Relaxed surfaces of Ti3SnO (Cmcm)

Miller indices refer to the conventional cell with roughly a = 3.1 Å, b = 10.9 Å, c = 8.4 Å. A slab's termination, or an adsorbate's site, needn't be the most stable one. Unless it was free, the lattice is the bulk crystal's, which may come from another functional.

A (130) slab (10 O, 10 Sn and 30 Ti atoms), relaxed in LDA:
50
Lattice="7.2055 0 0 0 8.2654 0 0 0 25.291" pbc="T T F"
Sn 2.219 6.199 7.15
Ti 0.007 4.555 7.848
Ti 0.007 7.843 7.848
O 5.26 0.027 7.882
O 5.26 4.106 7.882
Ti 4.934 6.199 7.892
Sn 1.171 2.066 7.987
Ti 3.305 0.319 8.26
Ti 5.559 2.066 8.288
Ti 3.305 3.814 8.26
Sn 0.091 6.199 9.912
Ti 5.134 4.433 9.985
Ti 2.849 6.199 9.978
Ti 5.134 7.965 9.985
O 3.124 0.009 10.247
O 3.124 4.124 10.247
Ti 3.411 2.066 10.444
Ti 1.131 0.378 10.499
Ti 1.131 3.755 10.499
Sn 6.223 2.066 10.891
Sn 5.315 6.199 12.15
Ti 3.132 4.434 12.257
Ti 3.132 7.964 12.257
Ti 0.948 6.199 12.531
O 1.16 0 12.645
O 1.16 4.133 12.645
Ti 1.372 2.066 12.76
Ti 6.394 0.301 13.034
Ti 6.394 3.832 13.034
Sn 4.211 2.066 13.141
Sn 3.303 6.199 14.4
Ti 1.19 4.511 14.792
Ti 6.115 6.199 14.847
Ti 1.19 7.887 14.792
O 6.402 4.142 15.044
O 6.402 8.256 15.044
Ti 4.393 0.301 15.306
Ti 6.677 2.066 15.313
Ti 4.393 3.832 15.306
Sn 2.229 2.066 15.379
Ti 6.221 4.451 17.031
Ti 3.968 6.199 17.003
Ti 6.221 7.947 17.031
Sn 1.149 6.199 17.304
Ti 2.314 0.423 17.443
Ti 4.592 2.066 17.398
Ti 2.314 3.71 17.443
O 4.266 4.159 17.409
O 4.266 8.239 17.409
Sn 0.102 2.066 18.141

A (023) slab (20 O, 20 Sn and 60 Ti atoms), relaxed in LDA:
100
Lattice="6.2224 0 0 1.5556 18.4276 0 0 0 27.0122" pbc="T T F"
O 1.556 16.813 7.734
Sn 3.147 13.454 7.915
Sn 6.187 13.454 7.914
Ti 1.528 3.98 8.143
Ti 4.695 3.983 8.145
Ti 3.077 17.687 8.38
Ti 6.256 17.687 8.381
Sn 3.109 6.306 8.602
Sn 6.224 6.32 8.603
Ti 1.557 8.657 8.64
Ti 4.665 8.65 8.64
O 3.11 9.981 8.632
O 6.223 9.98 8.632
Ti 3.111 1.834 8.967
Ti 6.222 1.8 8.991
Ti 1.555 11.323 8.977
Ti 4.667 11.305 8.988
Ti 1.555 15.388 9.153
Ti 4.667 15.461 9.267
O 1.543 2.874 9.789
O 4.679 2.874 9.789
Ti 3.111 4.086 10.412
Ti 6.222 4.112 10.427
Ti 3.111 9.342 10.647
Ti 6.223 9.342 10.647
Sn 4.667 18.032 10.608
Sn 1.556 18.04 10.658
Ti 3.114 13.419 10.752
Ti 6.219 13.418 10.751
Ti 1.555 6.93 11.038
Ti 4.667 6.929 11.035
O 1.555 14.702 11.148
O 4.667 14.695 11.195
Ti 1.563 1.781 11.486
Ti 4.659 1.781 11.486
Ti 3.106 15.951 11.609
Ti 6.228 15.951 11.609
Sn 1.556 11.347 11.774
Sn 4.666 11.343 11.779
O 3.112 7.876 12.045
O 6.222 7.878 12.043
Sn 1.562 4.649 12.668
Sn 4.66 4.649 12.667
Ti 1.556 8.854 13.032
Ti 4.666 8.853 13.032
Ti 1.556 14.091 13.18
Ti 4.667 14.109 13.198
Ti 1.555 18.299 13.343
Ti 4.667 18.288 13.329
O 1.556 1.199 13.506
O 4.667 1.199 13.506
Ti 3.111 2.527 13.669
Ti 6.222 2.539 13.683
Ti 3.111 6.735 13.832
Ti 6.222 6.718 13.815
Ti 3.111 11.972 13.98
Ti 6.223 11.974 13.98
Sn 3.104 16.178 14.345
Sn 6.229 16.178 14.345
O 4.667 12.948 14.969
O 1.555 12.951 14.968
Sn 3.111 9.479 15.238
Sn 6.223 9.484 15.233
Ti 1.561 4.876 15.403
Ti 4.662 4.875 15.403
Ti 1.548 0.618 15.526
Ti 4.674 0.617 15.526
O 6.222 6.132 15.817
O 3.111 6.124 15.864
Ti 3.111 13.897 15.975
Ti 6.222 13.897 15.977
Ti 1.552 7.408 16.26
Ti 4.67 7.408 16.261
Sn 3.111 2.786 16.355
Sn 6.222 2.795 16.405
Ti 1.556 11.485 16.365
Ti 4.667 11.484 16.365
Ti 1.556 16.74 16.6
Ti 4.667 16.715 16.585
O 3.123 17.953 17.223
O 6.21 17.953 17.223
Ti 6.222 5.365 17.745
Ti 3.112 5.439 17.859
Ti 3.111 0.599 18.021
Ti 6.222 0.565 18.045
Ti 3.112 9.504 18.035
Ti 6.222 9.521 18.024
O 1.557 10.845 18.38
O 4.666 10.847 18.38
Ti 3.11 12.17 18.372
Ti 6.224 12.176 18.372
Sn 1.558 14.521 18.41
Sn 4.665 14.507 18.409
Ti 1.59 3.139 18.632
Ti 4.633 3.14 18.631
Ti 3.139 16.846 18.869
Ti 6.194 16.843 18.867
Sn 1.52 7.372 19.098
Sn 4.702 7.372 19.099
O 3.111 4.013 19.278

A (112) slab (10 O, 10 Sn and 30 Ti atoms), relaxed in LDA with the first 16 atoms held:
50
Lattice="5.7061 0 0 1.6963 10.2057 0 0 0 26.8212" pbc="T T F"
Ti 0.821 2.502 11.446
Sn 2.698 4.572 11.605
O 4.858 1.591 12.198
O 5.706 6.694 12.198
Sn 3.009 8.816 12.792
Ti 3.189 0.68 12.951
Ti 4.553 3.315 13.341
Ti 4.037 6.263 13.299
Ti 6.527 5.369 13.523
Ti 6.011 8.317 13.481
Ti 5.679 0.746 13.87
Sn 1.849 2.816 14.03
O 4.858 4.938 14.623
O 5.706 10.041 14.623
Sn 2.16 7.06 15.216
Ti 4.037 9.13 15.375
O 7.308 10.149 7.633
Sn 2.986 2.07 7.693
Ti 4.771 4.057 8.288
Ti 5.703 9.729 8.538
Ti 0.316 1.556 8.61
Sn 3.399 6.377 8.71
Ti 6.193 6.69 8.724
Ti 2.497 8.949 8.764
Ti 1.729 4.098 9.089
O 5.717 3.29 9.808
O 6.544 8.399 9.824
Sn 2.166 0.398 10.376
Ti 4.008 2.42 10.516
Ti 5.366 5.098 10.845
Ti 4.817 7.946 10.816
Ti 1.71 7.1 11.104
Ti 6.854 10.052 11.064
Ti 3.15 4.548 15.72
Ti 3.717 1.578 15.765
Ti 5.187 6.564 15.932
Ti 5.732 3.671 15.968
Ti 6.53 9.2 16.286
Sn 0.982 1.024 16.437
O 4.044 3.253 16.997
O 4.825 8.321 17.026
Sn 1.32 5.245 17.933
Ti 3.107 7.518 17.856
Ti 2.377 2.754 17.965
Ti 4.602 10.098 18.115
Ti 4.922 1.998 18.268
Ti 4.273 4.937 18.251
Ti 5.691 7.519 18.609
Sn 1.777 9.647 19.08
O 4.145 6.58 19.191

A (021) slab (12 O, 12 Sn and 36 Ti atoms), relaxed in LDA:
60
Lattice="3.1112 0 0 0 19.845 0 0 0 28.4193" pbc="T T F"
O 0 16.229 7.607
Sn 0 9.718 8.135
Sn 1.556 19.703 8.219
Ti 1.556 4.688 8.41
Ti 0 14.482 8.383
Ti 1.556 16.953 8.445
Ti 0 6.999 8.642
Ti 0 2.109 8.891
Ti 1.556 11.984 8.872
O 1.556 3.071 9.737
O 0 12.966 9.725
Ti 1.556 9.079 10.595
Ti 1.556 13.976 10.604
Ti 0 19.026 10.605
Ti 0 4.007 10.663
Sn 1.556 6.315 10.823
Sn 0 16.3 10.777
Ti 1.556 1.515 11.106
Ti 0 11.438 11.092
O 0 9.509 11.835
O 1.556 19.429 11.866
Ti 0 7.618 12.768
Ti 1.556 17.544 12.8
Ti 0 0.032 13.132
Sn 0 2.786 13.106
Ti 1.556 9.971 13.091
Sn 1.556 12.74 13.06
Ti 1.556 5.112 13.309
Ti 0 15.067 13.255
O 0 6.075 14.21
O 1.556 15.998 14.21
Ti 1.556 7.038 15.11
Ti 0 16.928 15.164
Ti 1.556 2.179 15.328
Sn 0 9.364 15.313
Ti 0 12.118 15.288
Sn 1.556 19.255 15.36
Ti 1.556 14.451 15.62
Ti 0 4.532 15.651
O 0 2.641 16.584
O 1.556 12.566 16.553
Ti 0 0.712 17.327
Ti 1.556 10.635 17.313
Sn 1.556 5.835 17.597
Sn 0 15.695 17.643
Ti 1.556 3.072 17.825
Ti 0 8.143 17.756
Ti 0 12.97 17.814
Ti 1.556 18.019 17.815
O 1.556 9.079 18.682
O 0 19.029 18.694
Ti 1.556 0.167 19.548
Ti 0 10.041 19.528
Ti 0 5.151 19.777
Ti 1.556 7.462 20.01
Ti 1.556 15.042 19.974
Ti 0 17.513 20.037
Sn 1.556 12.292 20.2
Sn 0 2.432 20.284
O 0 15.766 20.812

A (021) slab (6 O, 6 Sn and 18 Ti atoms), relaxed in LDA with the first 10 atoms held:
30
Lattice="3.1112 0 0 1.5556 9.9225 0 0 0 27.5399" pbc="T T F"
O 3.111 9.518 11.923
Ti 3.111 7.621 12.803
Sn 3.111 2.803 13.017
Ti 3.111 0.064 13.165
Ti 1.556 5.112 13.295
O 3.111 6.075 14.21
Ti 1.556 7.038 15.124
Ti 1.556 2.163 15.254
Sn 3.111 9.348 15.402
Ti 3.111 4.529 15.617
O 1.556 6.287 7.625
Sn 3.111 9.721 8.258
Ti 1.556 4.532 8.373
Ti 3.111 6.99 8.48
Ti 3.111 2.061 8.856
O 1.556 3.026 9.722
Ti 3.111 4.038 10.585
Ti 1.556 9.081 10.657
Sn 1.556 6.352 10.809
Ti 1.556 1.489 11.083
O 3.111 2.624 16.525
Ti 3.111 0.712 17.372
Sn 1.556 5.819 17.593
Ti 1.556 3.063 17.776
Ti 3.111 8.128 17.82
O 1.556 9.066 18.741
Ti 1.556 0.1 19.587
Ti 3.111 5.129 19.771
Ti 1.556 7.423 20.042
Sn 3.111 2.385 20.211

A (011) slab (8 O, 8 Sn and 24 Ti atoms), relaxed in LDA:
40
Lattice="3.1112 0 0 0 13.7432 0 0 0 27.5261" pbc="T T F"
Ti 0 12.596 7.515
Ti 1.556 10.464 7.827
Sn 1.556 0.963 8.465
Ti 0 3.219 8.677
Sn 1.556 7.902 8.66
O 1.556 4.499 8.896
O 0 11.192 8.92
Ti 0 5.709 9.475
Ti 1.556 12.222 9.828
Ti 0 9.733 10.302
Ti 1.556 3.46 10.767
Ti 0 1 10.913
Ti 1.556 7.537 11.49
O 1.556 1.836 11.987
O 0 8.72 12.135
Sn 0 12.235 12.141
Sn 0 5.309 12.182
Ti 1.556 9.954 12.659
Ti 0 2.672 13.075
Ti 1.556 0.399 13.53
Ti 0 7.788 13.996
Ti 1.556 5.515 14.451
Ti 0 11.977 14.867
Sn 1.556 2.879 15.344
Sn 1.556 9.696 15.385
O 1.556 13.211 15.391
O 0 6.352 15.539
Ti 0 0.651 16.036
Ti 1.556 7.188 16.613
Ti 0 4.727 16.759
Ti 1.556 12.197 17.224
Ti 0 9.709 17.698
Ti 1.556 2.479 18.051
O 0 3.689 18.63
O 1.556 10.739 18.607
Ti 1.556 4.969 18.85
Sn 0 0.285 18.866
Sn 0 7.225 19.061
Ti 0 11.467 19.699
Ti 1.556 9.335 20.011

A (001) slab (4 O, 4 Sn and 12 Ti atoms), relaxed in LDA with the first 7 atoms held:
20
Lattice="3.1112 0 0 1.5556 5.49 0 0 0 29.4607" pbc="T T F"
Ti 1.556 1.294 13.253
O 0 0 13.549
Ti 3.111 4.196 13.845
Ti 3.111 0.317 15.615
Sn 1.556 2.686 15.615
Ti 3.111 4.196 17.385
O 0 0 17.682
Sn 1.555 2.868 7.102
Ti 3.111 0.578 7.532
Ti 3.11 4.161 9.078
O 1.555 5.476 9.456
Ti 1.556 1.346 9.643
Sn 3.111 2.804 11.474
Ti 1.556 5.183 11.476
Ti 1.555 1.289 17.976
Sn 3.111 2.811 19.721
Ti 1.556 5.25 19.805
Ti 1.555 1.406 21.562
O 3.111 0.086 21.973
Ti 3.111 4.273 21.967

A (113) slab (12 O, 12 Sn and 36 Ti atoms), relaxed in LDA with the first 23 atoms held:
60
Lattice="5.7061 0 0 2.5445 12.2048 0 0 0 26.4146" pbc="T T F"
Ti 4.037 1.757 10.947
Ti 7.707 11.338 10.956
O 6.554 7.8 11.404
Ti 0.821 1.639 11.861
Ti 5.401 4.262 11.853
O 4.858 0.596 12.418
Sn 2.698 3.636 12.429
Ti 1.669 6.238 12.439
Ti 4.885 7.159 12.397
Sn 3.857 9.762 12.407
Ti 6.859 9.136 12.983
Ti 5.733 11.759 12.975
O 5.706 5.598 13.431
Ti 4.553 2.059 13.88
Ti 2.517 11.641 13.888
Ti 4.037 4.957 14.424
Sn 3.009 7.559 14.434
O 6.554 10.599 14.445
Sn 1.849 1.433 14.456
Ti 6.527 4.036 14.466
Ti 6.011 6.933 15.01
Ti 4.885 9.556 15.002
O 4.858 3.395 15.459
O 8.222 12.081 7.637
Sn 4.236 8.055 7.956
Ti 7.01 8.548 8.022
Sn 3.078 2.036 8.136
Ti 2.299 5.993 8.067
Ti 6.591 11.548 8.448
O 6.46 4.98 8.518
Ti 3.373 10.651 8.497
Ti 0.363 1.288 8.905
Ti 4.889 3.951 9.015
O 7.401 9.959 9.434
Ti 1.713 3.77 9.814
Ti 6.111 6.552 9.787
Ti 5.642 9.318 10.294
O 5.718 2.764 10.38
Sn 3.54 5.837 10.426
Ti 2.568 8.41 10.422
Sn 4.726 12.005 10.394
Ti 7.38 9.44 15.916
Ti 6.246 12.088 15.897
Ti 3.106 2.835 16.441
Sn 2.164 5.387 16.442
O 5.701 8.433 16.483
Sn 3.512 11.393 16.456
Ti 5.787 1.903 16.572
Ti 5.278 4.672 17.076
Ti 3.971 7.5 17.094
O 4.003 1.269 17.399
Ti 6.514 7.246 17.862
Ti 5.416 9.96 17.888
Ti 2.287 0.671 18.242
O 4.925 6.246 18.353
Ti 7.421 11.981 18.414
Sn 2.569 9.286 18.739
Ti 3.396 5.203 18.803
Ti 4.374 2.634 18.866
Sn 1.405 3.188 18.932

A (132) slab (12 O, 12 Sn and 36 Ti atoms), relaxed in LDA:
60
Lattice="7.2055 0 0 -3.1754 9.5285 0 0 0 26.6815" pbc="T T F"
Sn 3.268 1.538 7.448
Ti 0.487 1.704 7.73
Ti 3.81 8.283 7.983
O 0.071 3.611 8.134
O 1.958 8.364 8.246
Ti 2.068 3.91 8.292
Ti 5.319 3.134 8.449
Sn 4.3 5.654 8.448
Ti 0.064 8.412 8.668
Ti -0.209 5.346 9.15
Ti 5.4 0.507 9.346
Ti 2.041 6.97 9.717
Sn 1.098 0.241 9.811
Ti -0.007 2.783 10.138
O 0.012 7.119 10.23
Ti 3.131 1.997 10.319
O 5.164 2.384 10.293
Ti -1.995 7.155 10.628
Sn 2.123 4.488 10.884
Ti 4.892 4.319 11.039
Ti 0.263 8.839 11.421
Sn 3.067 8.672 11.727
Ti -0.045 5.94 11.901
Ti 5.163 1.643 12.175
O 3.168 1.228 12.256
O 5.18 5.975 12.303
Ti 1.191 0.812 12.514
Ti 3.209 6.1 12.784
Sn 0.104 3.282 12.873
Ti 2.944 3.1 13.202
Ti -1.784 7.701 13.48
Sn 1.056 7.519 13.808
Ti 5.157 4.702 13.897
Ti 3.144 0.461 14.167
O 1.168 0.044 14.425
O 3.186 4.826 14.379
Ti 3.203 9.158 14.507
Ti 1.206 4.861 14.78
Sn 5.299 2.129 14.955
Ti 0.897 1.962 15.26
Ti 3.474 6.482 15.642
Sn -0.963 6.313 15.798
Ti 3.155 3.646 16.054
O 3.202 8.417 16.388
Ti -1.97 8.804 16.362
O 1.148 3.682 16.451
Ti 1.167 8.018 16.543
Sn 3.237 1.032 16.871
Ti -0.88 3.831 16.965
Ti 6.141 0.766 17.336
Ti 1.369 5.455 17.531
Ti 1.096 2.389 18.014
Sn 4.066 5.147 18.233
Ti 3.047 7.667 18.232
O -0.797 2.437 18.435
Ti -0.907 6.891 18.389
O 1.089 7.19 18.547
Ti 4.556 2.518 18.698
Ti 0.674 9.097 18.952
Sn -2.107 9.263 19.233

A (131) slab (10 O, 10 Sn and 30 Ti atoms), relaxed in LDA with the first 20 atoms held:
50
Lattice="7.2055 0 0 2.015 8.5986 0 0 0 25.7414" pbc="T T F"
Ti 7.184 7.102 10.725
O 5.19 7.292 11.14
Ti 3.197 7.481 11.556
Ti 3.417 0.623 11.907
Ti 5.169 3.046 12.028
Sn 6.23 0.526 12.243
O 3.175 2.666 12.28
Sn 7.327 4.805 12.316
Ti 1.182 2.285 12.532
Ti 2.934 4.708 12.652
Ti 5.169 6.449 13.004
O 3.175 6.638 13.419
Ti 8.387 6.827 13.834
Ti 3.417 8.568 14.186
Ti 3.154 2.392 14.306
Sn 6.23 8.471 14.522
O 1.16 2.012 14.558
Sn 5.312 4.151 14.595
Ti 6.372 1.632 14.81
Ti 8.125 4.055 14.931
Sn 3.284 1.882 7.467
Sn 4.205 6.206 7.544
O 7.267 4.04 7.649
Ti 7.675 2.089 7.676
Ti 2.076 4.365 7.694
Ti 5.288 3.688 8.068
Ti 6.941 5.957 8.26
Ti 1.983 7.667 8.575
O 7.224 7.889 8.782
Ti 5.25 8.158 9.23
Ti 5.433 1.206 9.463
Ti 7.212 3.648 9.785
Sn 1.086 1.114 10.024
O 5.191 3.284 10.022
Sn 2.146 5.455 10.101
Ti 3.178 2.903 10.174
Ti 4.926 5.368 10.329
Ti 3.219 5.784 15.398
O 8.391 5.996 15.688
Ti 6.338 6.265 16.15
Ti 8.675 7.937 16.374
Ti 1.063 1.793 16.552
Ti 4.445 0.905 16.929
O 6.365 1.306 16.935
Ti 6.036 3.322 17.014
Sn 4.142 7.939 17.018
Sn 3.202 3.308 17.275
Ti 8.25 5.02 17.408
O 6.361 5.094 17.883
Ti 4.52 5.512 17.973

A (151) slab (12 O, 12 Sn and 36 Ti atoms), relaxed in LDA with the first 23 atoms held:
60
Lattice="8.8315 0 0 -2.74 9.1175 0 0 0 25.0341" pbc="T T F"
Ti 0.85 7.67 10.637
Ti -0.258 5.04 10.671
O 1.676 5.812 10.857
Ti 3.61 6.584 11.042
Ti 2.501 3.953 11.076
Ti 5.273 8.999 11.639
Sn 0.29 2.451 11.686
O 5.543 6.974 11.733
Sn 4.706 2.38 11.78
Ti 5.814 4.949 11.827
Ti 2.494 0.877 12.39
Ti -1.354 7.365 12.424
O 0.58 8.136 12.61
Ti 1.405 6.278 12.829
Ti 2.514 8.908 12.795
Ti 6.917 2.206 13.393
Sn -0.806 4.775 13.439
O 7.188 0.181 13.486
Sn 3.61 4.705 13.533
Ti 4.718 7.274 13.58
Ti 1.398 3.202 14.144
Ti 0.29 0.572 14.178
O 2.224 1.344 14.363
O 4.314 1.088 7.562
Ti 5.922 2.046 7.765
Ti 1.982 8.402 7.869
Sn -0.233 6.815 8.023
Sn 4.266 6.756 8.089
O 7.893 2.35 8.172
Ti -1.291 4.329 8.333
Ti 7.833 0.359 8.533
Ti 1.988 5.353 8.938
O 2.739 3.503 8.986
Ti 0.843 2.751 9.056
Ti 3.589 1.727 9.301
Ti 4.665 4.24 9.287
Sn 1.46 0.077 9.679
Ti 6.391 6.704 9.89
O 6.6 4.677 10.022
Ti 6.892 2.636 10.103
Sn 5.784 0.063 10.159
Ti 4.174 2.137 14.561
Ti 0.344 8.638 14.614
Ti 5.827 4.534 15.095
Sn -1.853 7.087 15.08
O 6.158 2.505 15.209
Ti 6.364 0.474 15.338
Sn 2.4 7.115 15.638
Ti 0.329 5.389 15.831
Ti -0.731 2.91 15.946
O 1.202 3.652 16.231
Ti 3.09 4.425 16.176
Ti 1.946 1.797 16.29
Ti 4.879 6.822 16.678
Ti 5.271 2.918 16.913
O 4.882 4.86 17.039
Sn 8.533 0.372 17.117
Sn 4.211 0.438 17.258
Ti 6.93 5.317 17.311
Ti -0.667 7.87 17.286

A (112) slab (20 O, 20 Sn and 60 Ti atoms), relaxed in LDA:
100
Lattice="10.3457 0 0 -1.8712 11.2578 0 0 0 26.8212" pbc="T T F"
O 4.165 5.782 7.633
O 10.258 0.052 7.658
Sn 1.518 3.112 7.707
Sn 0.614 8.504 7.707
Ti 2.988 7.146 8.211
Ti 3.774 1.593 8.303
Ti 8.555 7.276 8.533
Ti 9.637 1.593 8.582
Ti 5.76 6.225 8.564
Ti -0.293 11.142 8.626
Ti 6.64 0.517 8.742
Ti 0.6 5.671 8.722
Sn 5.93 3.197 8.771
Sn 4.96 8.918 8.8
Ti 7.345 10.237 8.781
Ti 8.216 4.648 8.878
Ti 3.421 4.612 8.981
Ti 2.408 10.183 9.084
O 3.219 0.491 9.817
O 8.423 0.549 9.819
O 2.324 6.175 9.799
O 7.445 6.214 9.818
Sn -0.191 3.576 10.415
Sn -1.137 9.164 10.394
Ti 2.062 2.043 10.491
Ti 1.194 7.726 10.534
Ti 4.944 1.142 10.836
Ti 7.688 2.185 10.794
Ti 6.734 7.802 10.837
Ti 4.008 6.807 10.88
Ti 9.156 6.187 11.049
Ti 10.092 0.495 11.077
Ti 6.313 5.094 11.072
Ti 5.402 10.743 11.107
Ti 1.666 5.267 11.464
Ti 0.696 10.858 11.473
Sn 3.995 3.69 11.561
Sn 3.086 9.343 11.63
O 1.418 1.109 12.194
O 6.585 1.117 12.171
O 5.656 6.703 12.183
O 0.49 6.758 12.191
Sn 8.235 4.103 12.78
Sn 7.29 9.722 12.799
Ti 0.27 2.585 12.982
Ti -0.661 8.239 12.975
Ti 5.886 2.689 13.282
Ti 4.963 8.267 13.298
Ti 3.085 1.676 13.352
Ti 2.161 7.282 13.368
Ti 5.437 0.106 13.523
Ti 8.239 1.09 13.454
Ti 4.514 5.684 13.539
Ti 7.315 6.696 13.469
Ti 0.715 0.134 13.847
Ti -0.216 5.787 13.84
Sn 2.165 4.27 14.041
Sn 1.239 9.908 14.022
O 9.91 1.614 14.63
O 4.744 1.67 14.638
O 3.814 7.256 14.65
O 8.982 7.264 14.627
Sn 5.442 10.288 15.191
Sn 6.405 4.683 15.26
Ti 7.833 8.772 15.348
Ti 8.734 3.105 15.357
Ti 4.087 3.278 15.749
Ti 0.308 7.878 15.744
Ti 3.127 8.888 15.714
Ti 1.244 2.186 15.772
Ti 6.392 1.566 15.942
Ti 3.665 0.571 15.984
Ti 2.712 6.188 16.027
Ti 5.456 7.23 15.985
Ti 9.206 0.647 16.287
Ti 8.337 6.329 16.33
Sn 0.245 4.797 16.406
Sn -0.68 10.467 16.427
O 2.955 2.159 17.003
O 8.076 2.198 17.022
O 1.977 7.824 17.003
O 7.181 7.882 17.004
Ti 6.121 9.448 17.737
Ti 6.979 3.761 17.84
Ti 2.184 3.725 17.943
Sn 4.47 5.175 18.05
Ti 1.184 9.393 18.04
Sn 3.569 10.713 18.022
Ti 9.799 2.702 18.099
Ti 3.76 7.856 18.079
Ti 0.762 6.78 18.239
Ti 8.822 8.489 18.195
Ti 1.845 1.096 18.289
Ti 4.64 2.148 18.257
Ti 6.626 6.779 18.518
Ti 7.412 1.227 18.61
Sn 8.882 5.26 19.115
Sn 7.914 11.126 19.114
O 6.235 2.591 19.188
O 0.142 8.32 19.163
